Relaxed structures from a DFT study of interstitial F in amorphous In-Ga oxide (In:Ga = 2:1)

They can include metastable forms and reference structures, such as a clean host or a free molecule. Learned potentials proposed many of the starting structures, and made any amorphous part.

A periodic cell (FGa24In48O108, charge -1), relaxed in r2SCAN:
181
Lattice="13.2524 0 0 0 13.2524 0 0 0 13.2524" pbc="T T T"
O 9.79 6.804 0.086
O 13.16 0.953 0.157
O 6.662 10.909 0.18
O 10.487 2.176 0.539
Ga 12.234 2.701 0.633
O 11.972 4.629 0.611
Ga 0.522 5.266 0.607
Ga 10.168 5.056 0.708
O 11.749 11.433 0.689
In 4.049 0.248 0.812
O 4.776 9.085 0.794
O 9.535 9.631 0.819
O 1.765 3.939 0.908
Ga 3.7 7.559 0.872
O 1.067 10.157 0.909
O 3.237 11.64 1.011
F 6.837 4.86 1.068
O 7.267 7.374 1.153
O 8.398 12.787 1.281
Ga 12.446 12.969 1.305
O 4.422 5.984 1.428
O 2.711 1.667 1.495
In 3.742 3.943 1.56
In 9.163 7.902 1.897
In 0.652 8.333 1.936
In 9.915 11.357 1.878
O 7.565 2.456 1.982
In 9.342 1.246 2.112
O 0.787 6.261 2.092
Ga 1.74 11.385 2.071
In 6.591 11.42 2.205
Ga 6.037 6.513 2.255
O 2.796 8.305 2.342
O 12.868 2.503 2.37
O 9.58 5.36 2.409
O 5.367 13.19 2.402
O 11.074 13.245 2.541
O 11.306 7.807 2.625
O 0.548 12.754 2.604
In 1.382 1.551 3.132
O 4.699 3.129 3.182
O 8.249 10.698 3.204
O 5.562 7.904 3.448
Ga 4.128 9.157 3.37
In 6.206 1.605 3.467
In 8.183 4.25 3.499
O 5.217 10.643 3.595
O 2.592 10.918 3.584
O 10.03 2.69 3.713
O 6.376 5.341 3.684
O 0.213 9.434 3.71
O 10.92 10.78 3.765
Ga 11.859 2.938 3.877
In 1.076 5.165 3.925
O 8.834 7.669 3.933
Ga 11.674 9.11 3.884
O 8.728 0.327 4.108
In 10.706 6.231 4.066
O 12.228 4.713 4.191
In 4.082 12.344 4.224
O 3.29 5.549 4.31
Ga 4.849 4.535 4.427
In 12.073 12.553 4.356
O 2.724 0.682 4.46
O 1.571 3.207 4.481
O 12.517 1.396 4.804
O 7.437 2.767 4.792
O 5.715 0.19 4.908
In 7.092 8.143 4.863
In 9.019 11.577 4.911
O 0.836 6.908 5.032
Ga 8.999 1.848 5.113
O 9.335 5.111 5.193
O 3.464 8.871 5.179
In 1.56 10.223 5.26
O 11.313 7.967 5.367
In 2.992 2.28 5.804
In 2.78 6.97 5.775
O 0.156 11.737 5.75
O 4.678 3.513 5.921
O 10.709 12.26 6.052
O 8.932 9.862 6.241
O 3.195 11.518 6.154
O 6.931 6.516 6.31
O 6.356 9.411 6.287
Ga 8.64 5.863 6.68
In 13.059 7.601 6.748
Ga 10.203 8.685 6.744
O 8.09 12.322 6.725
In 12.809 1.482 6.845
O 9.8 1.756 6.755
In 4.441 9.928 6.79
In 6.172 0.158 6.851
O 1.37 8.971 6.988
O 4.184 1.092 7.247
Ga 7.464 10.575 7.325
O 1.564 1.473 7.372
O 12.204 3.364 7.435
O 4.003 6.61 7.41
Ga 9.815 13.224 7.429
O 1.417 5.854 7.459
O 9.272 7.371 7.599
O 11.78 9.213 7.619
In 12.404 11.522 7.577
O 5.686 11.557 7.655
In 2.735 12.849 7.688
O 6.924 1.753 7.84
O 11.956 6.193 7.833
Ga 5.799 6.469 7.767
In 5.176 2.971 7.933
Ga 13.182 4.849 7.961
O 11.736 0.273 8.084
O 9.181 4.816 8.13
O 3.19 3.797 8.285
In 10.321 3.041 8.415
O 6.163 4.765 8.379
O 1.136 11.595 8.58
Ga 2.879 5.678 8.664
O 3.871 9.757 8.773
In 1.771 9.541 9.044
O 9.13 0.033 9.128
O 7.444 10.146 9.104
O 11.06 11.091 9.125
O 6.065 7.597 9.173
In 1.838 2.617 9.306
In 10.457 6.156 9.356
O 0.621 4.309 9.58
Ga 11.497 9.387 9.604
O 2.34 7.597 9.74
In 5.424 11.021 9.701
O 3.528 12.67 9.66
In 7.454 1.144 9.793
O 8.758 2.802 9.825
In 7.641 4.551 9.756
In 7.981 8.257 9.787
O 10.171 8.17 9.969
O 5.496 2.376 10.066
O 13.218 8.998 10.13
O 0.807 1.085 10.223
O 3.895 5.681 10.234
O 11.051 4.046 10.253
O 8.499 6.281 10.537
In 10.549 12.511 10.489
In 4.396 7.738 10.57
In 1.608 12.423 10.642
O 6.274 12.769 10.572
O 12.052 6.372 10.841
In 4.474 0.799 11.004
O 11.018 1.205 11.006
O 2.951 2.733 11.085
Ga 12.745 4.574 11.057
In 4.602 4.046 11.195
In 0.994 7.456 11.367
O 4.884 9.828 11.381
O 1.759 10.491 11.41
O 12.751 12.302 11.355
Ga 12.735 1.011 11.509
O 6.636 4.442 11.612
In 9.785 2.69 11.745
O 11.041 9.783 11.68
O 7.915 8.969 11.812
O 9.122 11.845 11.843
O 7.992 1.528 12.025
O 13.069 2.959 12.106
O 0.863 5.513 12.099
O 5.809 7.362 12.113
In 11.152 7.718 12.135
O 2.772 0.293 12.233
Ga 9.262 10.105 12.318
In 12.961 10.431 12.477
In 7.548 6.197 12.559
O 2.785 7.927 12.553
In 7.365 12.769 12.594
Ga 6.191 9.156 12.744
In 1.889 2.224 12.818
O 8.964 4.287 12.83
In 3.224 10.091 12.848
O 5.626 0.764 12.867
O 13.017 8.198 13.037
In 6.826 2.891 13.234
O 4.716 3.266 13.161

A periodic cell (FGa24In48O108, charge -1), relaxed in HSE06:
181
Lattice="13.2524 0 0 0 13.2524 0 0 0 13.2524" pbc="T T T"
O 9.814 6.811 0.095
O 13.139 0.956 0.174
O 6.646 10.935 0.187
O 10.472 2.212 0.552
Ga 12.226 2.705 0.639
O 11.976 4.632 0.629
Ga 0.524 5.272 0.601
Ga 10.167 5.053 0.701
O 11.716 11.46 0.7
In 4.034 0.235 0.797
O 1.806 3.972 0.85
O 4.798 9.095 0.778
O 9.503 9.647 0.848
Ga 3.73 7.576 0.914
O 1.008 10.16 0.974
O 3.203 11.635 0.985
F 6.827 4.825 1.052
O 7.287 7.318 1.151
O 8.418 12.801 1.266
Ga 12.437 12.977 1.329
O 4.44 5.993 1.448
O 2.707 1.672 1.464
In 3.769 3.956 1.513
In 9.163 7.897 1.886
In 9.902 11.372 1.896
O 7.552 2.433 1.967
In 0.706 8.328 1.96
In 9.341 1.252 2.113
O 0.799 6.258 2.098
Ga 1.736 11.394 2.082
In 6.58 11.434 2.204
Ga 6.055 6.505 2.272
O 12.883 2.511 2.371
O 9.575 5.335 2.404
O 2.831 8.319 2.377
O 5.35 13.193 2.386
O 11.074 0.004 2.563
O 11.278 7.801 2.635
O 0.554 12.772 2.603
In 1.402 1.567 3.107
O 4.686 3.144 3.151
O 8.236 10.753 3.213
In 6.186 1.619 3.441
Ga 4.15 9.152 3.412
In 8.182 4.251 3.503
O 5.59 7.911 3.452
O 5.2 10.662 3.587
O 2.575 10.941 3.601
O 10.035 2.69 3.711
O 6.367 5.322 3.688
O 0.224 9.372 3.746
O 10.931 10.782 3.761
Ga 11.862 2.94 3.869
In 1.075 5.161 3.941
O 8.812 7.668 3.913
Ga 11.674 9.109 3.873
In 10.705 6.227 4.043
O 8.751 0.331 4.114
O 12.227 4.717 4.173
In 4.072 12.358 4.218
O 3.279 5.559 4.34
O 2.732 0.701 4.432
Ga 4.821 4.526 4.418
In 12.053 12.571 4.376
O 1.576 3.204 4.477
O 12.495 1.407 4.823
O 7.441 2.758 4.763
O 5.709 0.205 4.879
In 7.102 8.14 4.875
In 9.018 11.592 4.917
Ga 9.006 1.852 5.104
O 0.836 6.858 5.097
O 9.342 5.115 5.176
O 3.47 8.869 5.203
In 1.553 10.236 5.266
O 11.307 7.971 5.357
O 0.129 11.719 5.748
In 2.982 2.258 5.808
In 2.774 6.977 5.803
O 4.661 3.491 5.908
O 3.187 11.536 6.149
O 10.698 12.268 6.055
O 8.928 9.87 6.237
O 6.959 6.521 6.319
O 6.355 9.425 6.265
Ga 8.667 5.863 6.665
In 13.033 7.633 6.74
Ga 10.206 8.704 6.726
O 8.088 12.324 6.72
In 6.172 0.147 6.812
In 12.813 1.521 6.845
O 9.778 1.778 6.764
In 4.452 9.966 6.767
O 1.365 8.964 6.981
O 4.182 1.066 7.218
Ga 7.461 10.579 7.314
O 1.557 1.46 7.382
O 12.203 3.392 7.432
O 4.032 6.553 7.391
Ga 9.819 13.246 7.423
O 1.466 5.819 7.514
O 9.316 7.359 7.558
O 11.771 9.244 7.601
In 12.415 11.549 7.588
O 5.696 11.57 7.64
In 2.743 12.84 7.705
O 6.91 1.715 7.833
Ga 5.824 6.445 7.762
In 5.194 2.934 7.91
O 11.995 6.219 7.855
Ga 13.198 4.863 7.986
O 11.743 0.293 8.053
O 9.197 4.833 8.135
O 3.208 3.699 8.282
In 10.323 3.06 8.416
O 6.168 4.737 8.379
Ga 2.958 5.548 8.604
O 1.141 11.59 8.589
O 3.866 9.824 8.725
In 1.78 9.544 9.028
O 9.14 0.027 9.124
O 7.412 10.133 9.087
O 6.075 7.581 9.161
O 11.128 11.107 9.162
In 1.817 2.585 9.328
In 10.432 6.212 9.319
O 0.599 4.262 9.592
Ga 11.513 9.382 9.597
In 5.424 11.026 9.682
O 3.506 12.684 9.672
In 7.455 1.131 9.779
O 8.739 2.798 9.803
In 7.651 4.555 9.754
O 2.421 7.721 9.849
In 7.963 8.279 9.821
O 10.139 8.219 9.925
O 5.485 2.351 10.053
O 13.225 8.929 10.079
O 3.877 5.654 10.209
O 0.797 1.068 10.259
O 11.048 3.954 10.266
O 8.483 6.296 10.523
In 10.529 12.5 10.499
In 4.431 7.712 10.552
O 6.275 12.766 10.556
In 1.6 12.409 10.665
O 11.928 6.314 10.831
In 4.482 0.784 11.005
O 10.999 1.158 11.075
O 2.943 2.74 11.082
Ga 12.713 4.562 11.053
In 4.611 4.018 11.162
In 1.05 7.516 11.406
O 4.878 9.833 11.361
O 12.762 12.286 11.39
Ga 12.723 0.985 11.539
O 1.725 10.495 11.465
O 6.631 4.444 11.589
In 9.782 2.689 11.73
O 11.05 9.744 11.707
O 7.909 8.994 11.822
O 9.109 11.821 11.833
O 7.983 1.532 12.014
O 13.076 2.962 12.127
O 0.784 5.575 12.087
O 5.825 7.377 12.091
In 11.191 7.693 12.149
O 2.775 0.307 12.226
Ga 9.28 10.094 12.34
In 12.942 10.443 12.533
In 7.538 6.18 12.553
In 7.371 12.77 12.594
O 2.759 7.943 12.654
Ga 6.184 9.185 12.72
In 1.883 2.23 12.802
O 8.971 4.303 12.802
In 3.235 10.081 12.838
O 5.615 0.734 12.857
O 13.03 8.213 13.033
O 4.74 3.267 13.131
In 6.83 2.882 13.22
